Relaxed structures from a DFT study of Al in place of Hf at the 180° domain wall on (100) in polar orthorhombic (Pca21) Hf0.5Zr0.5O2

They can include metastable forms and reference structures, such as a clean host or a free molecule. Learned potentials proposed many of the starting structures, and made any amorphous part.

The defect with the wall at one place (AlHf31O128Zr32, charge -1), relaxed in r2SCAN+rVV10:
192
Lattice="5.0629 5.039 0 -5.0629 5.039 0 0.1845 -0.3159 42.0486" pbc="T T T"
O -1.266 3.879 0.13
O 3.797 3.879 0.13
O -3.845 6.12 0.48
O 1.217 6.12 0.48
Hf -0.175 2.441 1.152
Hf -0.175 7.48 1.152
Zr -2.666 4.791 1.463
Zr 2.397 4.791 1.463
O -1.008 5.891 2.125
O 4.055 5.89 2.125
O 1.111 3.422 2.486
O 1.111 8.461 2.486
O -1.411 3.455 2.743
O -1.411 8.494 2.743
O -3.475 5.815 3.209
O 1.588 5.815 3.209
Hf -0.17 4.81 3.784
Hf -0.17 9.849 3.784
Zr 2.38 2.433 4.102
Zr 2.38 7.472 4.102
O -0.88 1.438 4.693
O -0.88 6.477 4.693
O 1.115 3.823 5.133
O 1.115 8.862 5.133
O -1.405 3.822 5.355
O 3.658 3.822 5.355
O -3.407 6.509 5.872
O 1.656 6.509 5.872
Hf -0.149 2.476 6.416
Hf -0.149 7.515 6.416
Zr -2.671 4.82 6.742
Zr 2.392 4.821 6.742
O -0.845 5.825 7.292
O 4.218 5.825 7.292
O 1.126 3.452 7.779
O 1.126 8.491 7.779
O -1.39 3.457 7.977
O -1.39 8.496 7.977
O -3.376 5.808 8.511
O 1.687 5.808 8.511
Hf -0.138 4.825 9.046
Hf 4.925 4.825 9.046
Zr 2.4 2.474 9.379
Zr 2.4 7.513 9.379
O -0.822 1.484 9.911
O -0.821 6.524 9.911
O 1.136 3.862 10.412
O 1.136 8.9 10.412
O -1.382 3.854 10.599
O 3.681 3.854 10.601
O -3.363 6.551 11.141
O 1.699 6.551 11.141
Hf -0.124 2.504 11.678
Hf -0.124 7.543 11.679
Zr -2.651 4.847 12.012
Zr 2.412 4.847 12.013
O -0.811 0.808 12.535
O -0.813 5.846 12.534
O 1.145 3.472 13.042
O 1.145 8.512 13.042
O -1.369 3.483 13.228
O -1.369 8.524 13.231
O -3.352 5.83 13.764
O 1.713 5.831 13.764
Hf -0.115 4.848 14.311
Hf 4.948 4.851 14.31
Zr 2.42 2.498 14.646
Zr 2.421 7.539 14.645
O -0.807 1.505 15.169
O -0.8 6.55 15.16
O -3.905 3.89 15.667
O 1.161 3.891 15.664
O -1.36 3.878 15.86
O 3.706 3.872 15.866
O 1.712 1.532 16.385
O 1.709 6.574 16.385
Hf -0.099 7.571 16.943
Hf -0.101 2.534 16.953
Zr -2.638 4.873 17.279
Zr 2.44 4.876 17.275
O -0.799 0.85 17.813
O -0.818 5.891 17.793
O 1.177 3.503 18.282
O 1.16 8.542 18.291
O -1.349 3.518 18.505
O 3.72 3.544 18.526
O -3.353 5.873 19.002
O 1.693 5.879 18.973
Hf -0.091 4.901 19.565
Hf 4.978 4.883 19.614
Zr 2.483 2.51 19.925
Zr 2.398 7.546 19.91
O -0.814 6.565 20.431
O -0.93 1.467 20.488
O -3.881 3.876 20.902
O 1.211 3.91 20.882
O -1.334 3.937 21.128
O 3.795 3.828 21.252
O 1.52 1.465 21.525
O 1.518 6.533 21.58
Al -0.003 7.537 22.016
Hf -0.083 2.621 22.161
Zr -2.675 4.931 22.493
Zr 2.46 4.926 22.487
O -1.179 6.514 23.057
O -1.221 1.335 23.169
O 1.129 8.5 23.428
O 1.259 3.468 23.497
O -1.25 3.818 23.77
O 3.702 3.958 23.944
O -3.597 5.917 24.129
O 1.457 5.905 24.172
Zr -2.214 7.352 24.726
Zr -2.308 2.295 24.779
Hf 0.234 4.631 25.1
Hf 0.203 9.682 25.064
O -1.356 5.786 25.747
O 3.71 5.847 25.807
O 1.527 3.322 26.142
O 1.518 8.375 26.126
O -0.994 3.36 26.404
O -0.977 8.392 26.416
O -3.997 5.73 26.837
O 1.063 5.735 26.839
Zr -2.244 4.74 27.389
Zr 2.824 4.724 27.393
Hf 0.284 2.335 27.706
Hf 0.292 7.383 27.723
O -1.492 6.399 28.319
O 3.566 6.391 28.34
O -3.518 3.71 28.788
O 1.542 3.709 28.791
O -0.97 3.732 29.018
O 4.093 3.731 29.023
O 1.017 1.343 29.492
O 1.013 6.385 29.501
Zr -2.23 2.364 30.031
Zr -2.235 7.402 30.03
Hf -4.763 4.707 30.357
Hf 0.3 4.703 30.354
O -1.506 5.707 30.922
O 3.561 5.709 30.93
O 1.558 3.364 31.439
O 1.557 8.405 31.44
O -0.959 3.35 31.645
O -0.96 8.388 31.646
O 1.012 0.697 32.134
O 1.011 5.733 32.136
Zr -2.219 4.742 32.661
Zr 2.843 4.742 32.662
Hf 0.318 2.388 32.995
Hf 0.319 7.426 32.993
O -1.499 6.44 33.548
O -1.498 1.401 33.55
O -3.492 3.752 34.07
O 1.571 3.751 34.071
O -0.944 3.762 34.276
O 4.119 3.761 34.276
O 1.031 1.385 34.76
O 1.031 6.424 34.76
Zr -2.209 2.39 35.299
Zr -2.208 7.429 35.299
Hf -4.73 4.735 35.626
Hf 0.333 4.735 35.626
O -1.468 5.745 36.185
O 3.595 5.745 36.186
O -3.472 3.393 36.696
O 1.591 3.393 36.696
O -0.929 3.388 36.921
O -0.929 8.427 36.921
O 1.066 0.735 37.362
O 1.066 5.774 37.362
Zr -2.193 4.78 37.94
Zr 2.87 4.78 37.94
Hf 0.357 2.404 38.259
Hf 0.357 7.443 38.259
O -1.4 1.395 38.849
O -1.4 6.434 38.849
O -3.464 3.756 39.309
O 1.599 3.756 39.309
O -0.924 3.791 39.566
O 4.139 3.791 39.566
O 1.194 1.323 39.932
O 1.194 6.362 39.932
Zr -2.208 2.42 40.579
Zr 2.855 2.42 40.579
Hf -4.7 4.77 40.891
Hf 0.363 4.77 40.891
O -1.031 1.09 41.578
O -1.031 6.129 41.578
O 1.453 3.333 41.923
O 1.453 8.372 41.923

The defect with the wall at one place (AlHf31O128Zr32, charge -1), relaxed in r2SCAN+rVV10:
192
Lattice="5.0629 5.039 0 -5.0629 5.039 0 0.1845 -0.3159 42.0486" pbc="T T T"
O -1.278 3.871 0.128
O 3.785 3.871 0.128
O -3.857 6.102 0.488
O 1.206 6.102 0.488
Hf -0.2 2.411 1.148
Hf -0.2 7.45 1.148
Zr -2.686 4.754 1.467
Zr 2.376 4.754 1.467
O -1.02 5.848 2.125
O 4.043 5.848 2.125
O 1.1 3.366 2.486
O 1.1 8.405 2.486
O -1.427 3.405 2.738
O -1.427 8.444 2.738
O -3.488 5.751 3.215
O 1.575 5.752 3.215
Hf -0.176 4.738 3.783
Hf -0.176 9.777 3.783
Zr 2.377 2.363 4.1
Zr 2.377 7.402 4.1
O -0.888 1.359 4.694
O -0.888 6.398 4.694
O 1.109 3.738 5.132
O 1.109 8.777 5.132
O -1.406 3.736 5.354
O 3.657 3.736 5.354
O -3.405 6.417 5.872
O 1.658 6.417 5.872
Hf -0.152 2.373 6.415
Hf -0.152 7.412 6.415
Zr -2.672 4.723 6.74
Zr 2.391 4.723 6.74
O -0.838 5.715 7.293
O 4.225 5.715 7.293
O 1.132 3.337 7.776
O 1.132 8.376 7.777
O -1.388 3.341 7.974
O -1.388 8.38 7.974
O -3.373 5.685 8.512
O 1.69 5.685 8.511
Hf -0.127 4.689 9.044
Hf -0.127 9.728 9.045
Zr 2.412 2.345 9.377
Zr 2.412 7.383 9.377
O -0.814 1.344 9.91
O -0.814 6.383 9.91
O 1.147 3.716 10.411
O 1.147 8.755 10.411
O -1.367 3.707 10.598
O 3.696 3.707 10.6
O -3.345 6.397 11.14
O 1.717 6.398 11.14
Hf -0.111 2.339 11.676
Hf -0.111 7.378 11.677
Zr -2.636 4.688 12.01
Zr 2.427 4.689 12.011
O -0.791 5.675 12.534
O 4.274 5.675 12.534
O 1.167 3.295 13.038
O 1.167 8.335 13.039
O -1.352 3.306 13.225
O -1.352 8.347 13.227
O -3.334 5.646 13.766
O 1.731 5.647 13.766
Hf -0.089 4.649 14.31
Hf -0.089 9.692 14.309
Zr 2.447 2.307 14.643
Zr 2.449 7.348 14.644
O -0.78 1.306 15.163
O -0.776 6.346 15.16
O 1.186 3.682 15.663
O 1.183 8.721 15.666
O -1.33 3.671 15.859
O 3.735 3.662 15.863
O -3.313 6.358 16.385
O 1.743 6.357 16.386
Hf -0.072 2.303 16.95
Hf -0.073 7.34 16.937
Zr -2.606 4.657 17.279
Zr 2.468 4.654 17.276
O 4.309 5.642 17.796
O -0.778 5.657 17.802
O 1.212 3.261 18.282
O 1.199 8.3 18.282
O -1.316 3.272 18.491
O -1.309 8.33 18.519
O -3.308 5.625 19.016
O 1.735 5.623 18.988
Hf -0.049 4.619 19.565
Hf -0.043 9.64 19.6
Zr -2.521 7.295 19.937
Zr 2.446 7.304 19.898
O -0.85 1.202 20.446
O -0.726 6.292 20.456
O 1.249 3.645 20.889
O 1.249 8.692 20.88
O -1.292 3.635 21.12
O -1.225 8.55 21.264
O -3.409 6.294 21.585
O 1.677 6.314 21.615
Al 0.045 7.149 22.064
Hf -0.09 2.261 22.156
Zr -2.666 4.622 22.482
Zr 2.477 4.607 22.485
O 4.175 5.738 23.12
O -0.844 5.818 23.065
O 0.997 8.237 23.415
O 1.1 3.258 23.504
O -1.423 3.34 23.75
O 3.546 3.434 23.925
O -3.475 5.64 24.154
O 1.603 5.654 24.178
Hf -0.095 4.671 24.723
Hf -0.095 9.616 24.781
Zr 2.403 2.251 25.082
Zr 2.402 7.276 25.051
O -1.248 5.94 25.801
O 3.816 5.933 25.793
O -3.751 3.687 26.117
O 1.296 3.707 26.133
O -1.19 3.459 26.382
O -1.179 8.494 26.45
O 1.367 6.278 26.749
O 1.366 1.225 26.768
Zr -2.283 4.903 27.391
Zr 2.771 4.914 27.396
Hf 0.207 2.576 27.694
Hf 0.214 7.604 27.721
O -1.429 1.464 28.375
O -1.42 6.489 28.384
O -3.565 3.887 28.769
O 1.495 3.885 28.771
O -1.016 3.883 29.023
O 4.045 3.88 29.045
O 1.018 1.488 29.468
O 1.03 6.52 29.468
Zr -2.261 2.493 30.026
Zr 2.794 2.49 30.026
Hf -4.796 4.874 30.352
Hf 0.267 4.87 30.351
O -1.521 5.857 30.948
O 3.542 5.86 30.948
O -3.542 3.504 31.421
O 1.52 3.505 31.424
O -0.99 3.484 31.646
O -0.992 8.524 31.654
O 0.998 0.831 32.124
O 0.995 5.869 32.122
Zr -2.252 4.852 32.663
Zr 2.81 4.853 32.664
Hf 0.284 2.507 32.99
Hf 0.283 7.546 32.989
O -1.515 1.501 33.553
O -1.516 6.539 33.554
O -3.52 3.847 34.065
O 1.543 3.847 34.066
O -0.976 3.858 34.279
O 4.087 3.857 34.282
O 1.006 1.473 34.754
O 1.007 6.511 34.754
Zr -2.232 2.468 35.3
Zr 2.831 2.467 35.3
Hf -4.752 4.821 35.624
Hf 0.311 4.821 35.624
O -1.492 5.819 36.188
O 3.57 5.819 36.188
O -3.499 3.462 36.693
O 1.564 3.462 36.693
O -0.95 3.454 36.921
O -0.95 8.494 36.922
O 1.051 0.797 37.358
O 1.051 5.836 37.358
Zr -2.216 4.831 37.94
Zr 2.846 4.832 37.94
Hf 0.336 2.457 38.257
Hf 0.335 7.496 38.258
O -1.412 1.44 38.843
O -1.412 6.478 38.843
O -3.475 3.786 39.311
O 1.587 3.786 39.311
O -0.94 3.828 39.566
O 4.122 3.828 39.567
O 1.18 1.345 39.93
O 1.18 6.384 39.93
Zr -2.215 2.438 40.574
Zr 2.848 2.438 40.575
Hf -4.703 4.781 40.893
Hf 0.36 4.781 40.893
O -1.047 1.089 41.569
O -1.047 6.128 41.569
O 1.436 3.321 41.923
O 1.436 8.36 41.923

The defect with the wall at one place (AlHf31O128Zr32, charge -1), relaxed in r2SCAN+rVV10:
192
Lattice="5.0629 5.039 0 -5.0629 5.039 0 0.1845 -0.3159 42.0486" pbc="T T T"
O -1.285 3.88 0.133
O 3.778 3.88 0.133
O -3.86 6.126 0.477
O 1.202 6.126 0.477
Hf -0.187 2.448 1.153
Hf -0.187 7.487 1.153
Zr -2.677 4.802 1.46
Zr 2.386 4.802 1.46
O -1.018 5.898 2.128
O 4.045 5.898 2.128
O 1.104 3.432 2.485
O 1.104 8.47 2.485
O -1.418 3.464 2.743
O -1.418 8.503 2.744
O -3.482 5.826 3.208
O 1.581 5.826 3.208
Hf -0.174 4.817 3.782
Hf -0.174 9.857 3.782
Zr 2.378 2.441 4.099
Zr 2.378 7.48 4.099
O -0.881 1.447 4.694
O -0.881 6.486 4.694
O 1.116 3.832 5.13
O 1.116 8.871 5.131
O -1.404 3.831 5.354
O 3.659 3.831 5.354
O -3.405 6.518 5.872
O 1.658 6.518 5.872
Hf -0.145 2.486 6.413
Hf -0.145 7.525 6.413
Zr -2.665 4.831 6.739
Zr 2.398 4.831 6.739
O -0.839 5.835 7.292
O 4.225 5.835 7.292
O 1.134 3.463 7.777
O 1.134 8.502 7.777
O -1.381 3.467 7.974
O -1.381 8.506 7.974
O -3.366 5.818 8.51
O 1.697 5.818 8.51
Hf -0.127 4.835 9.042
Hf 4.936 4.835 9.043
Zr 2.412 2.484 9.375
Zr 2.412 7.523 9.375
O -0.808 1.496 9.909
O -0.807 6.535 9.909
O -3.912 3.873 10.409
O 1.151 3.873 10.409
O -1.367 3.866 10.595
O 3.696 3.865 10.596
O -3.346 6.563 11.14
O 1.717 6.563 11.14
Hf -0.107 2.516 11.672
Hf -0.107 7.555 11.674
Zr -2.631 4.858 12.006
Zr 2.431 4.859 12.007
O -0.789 0.817 12.53
O -0.791 5.856 12.53
O 1.167 3.484 13.038
O 1.167 8.523 13.039
O -1.347 3.494 13.22
O -1.348 8.535 13.224
O -3.326 5.841 13.764
O 1.739 5.841 13.763
Hf -0.091 4.859 14.304
Hf 4.972 4.862 14.303
Zr 2.446 2.511 14.639
Zr 2.448 7.552 14.639
O -0.773 1.523 15.157
O -0.768 6.564 15.153
O -3.878 3.903 15.662
O 1.188 3.903 15.661
O -1.333 3.895 15.849
O 3.733 3.885 15.854
O 1.752 1.55 16.388
O 1.745 6.588 16.386
Hf -0.07 2.546 16.942
Hf -0.069 7.583 16.931
Zr -2.604 4.89 17.272
Zr 2.472 4.886 17.27
O -0.747 0.845 17.785
O -0.772 5.897 17.784
O 1.211 3.508 18.284
O 1.196 8.553 18.282
O -1.315 3.522 18.475
O 3.754 3.545 18.508
O -3.288 5.87 19.029
O 1.754 5.876 18.987
Hf -0.056 4.898 19.551
Hf 5.011 4.879 19.593
Zr 2.535 2.528 19.934
Zr 2.447 7.571 19.886
O -0.822 1.511 20.421
O -0.696 6.598 20.419
O -3.846 3.906 20.89
O 1.24 3.938 20.886
O -1.314 3.945 21.092
O 3.821 3.808 21.246
O 1.663 1.561 21.601
O 1.711 6.616 21.627
Al 0.077 7.488 22.022
Hf -0.09 2.604 22.146
Zr -2.673 4.92 22.472
Zr 2.49 4.905 22.482
O -0.799 6.136 23.008
O -0.834 0.995 23.064
O 1.012 8.571 23.422
O 1.11 3.587 23.502
O -1.409 3.671 23.727
O 3.56 3.783 23.938
O -3.369 5.926 24.215
O 1.675 5.96 24.226
Hf -0.136 5.083 24.696
Hf 4.929 4.996 24.785
Zr -2.704 2.619 25.046
Zr 2.381 2.621 25.093
O -0.928 1.61 25.7
O -0.919 6.645 25.735
O -3.942 3.973 26.121
O 1.115 4.007 26.122
O -1.405 4.019 26.375
O 3.688 4.003 26.474
O 1.507 1.563 26.802
O 1.543 6.619 26.794
Hf -0.129 2.697 27.369
Hf -0.103 7.705 27.42
Zr -2.671 5.017 27.696
Zr 2.385 5.018 27.704
O -1.263 1.35 28.407
O -1.272 6.38 28.413
O 1.297 3.554 28.765
O 1.308 8.599 28.765
O -1.191 3.818 29.023
O 3.875 3.802 29.064
O -3.691 6.012 29.412
O 1.36 6.029 29.403
Zr -2.276 2.342 30.023
Zr -2.289 7.376 30.037
Hf 0.219 4.676 30.349
Hf 0.218 9.715 30.356
O -1.415 5.79 31.011
O 3.642 5.793 31.009
O 1.5 3.357 31.408
O 1.502 8.392 31.406
O -1.011 3.362 31.659
O -1.013 8.405 31.678
O 1.032 0.718 32.105
O 1.028 5.754 32.101
Zr -2.259 4.749 32.663
Zr 2.802 4.753 32.667
Hf 0.273 2.37 32.989
Hf 0.273 7.407 32.989
O -1.51 6.415 33.586
O 3.554 6.418 33.584
O -3.536 3.735 34.053
O 1.526 3.735 34.053
O -0.987 3.752 34.287
O 4.075 3.751 34.294
O 1.009 1.366 34.748
O 1.013 6.403 34.747
Zr -2.247 2.386 35.306
Zr 2.815 2.385 35.306
Hf -4.77 4.731 35.624
Hf 0.293 4.731 35.624
O -1.492 5.749 36.201
O 3.57 5.75 36.201
O -3.513 3.395 36.691
O 1.55 3.396 36.691
O -0.969 3.387 36.931
O -0.969 8.426 36.933
O 1.04 0.74 37.358
O 1.039 5.779 37.358
Zr -2.227 4.782 37.944
Zr 2.835 4.782 37.944
Hf 0.324 2.402 38.26
Hf 0.324 7.441 38.26
O -1.424 1.389 38.859
O -1.424 6.428 38.859
O -3.496 3.751 39.309
O 1.567 3.751 39.309
O -0.955 3.789 39.573
O 4.107 3.789 39.574
O 1.169 1.32 39.931
O 1.17 6.359 39.931
Zr -2.234 2.416 40.583
Zr 2.829 2.416 40.584
Hf -4.726 4.77 40.89
Hf 0.337 4.77 40.89
O -1.052 1.092 41.586
O -1.052 6.131 41.586
O 1.432 3.339 41.923
O 1.432 8.378 41.923
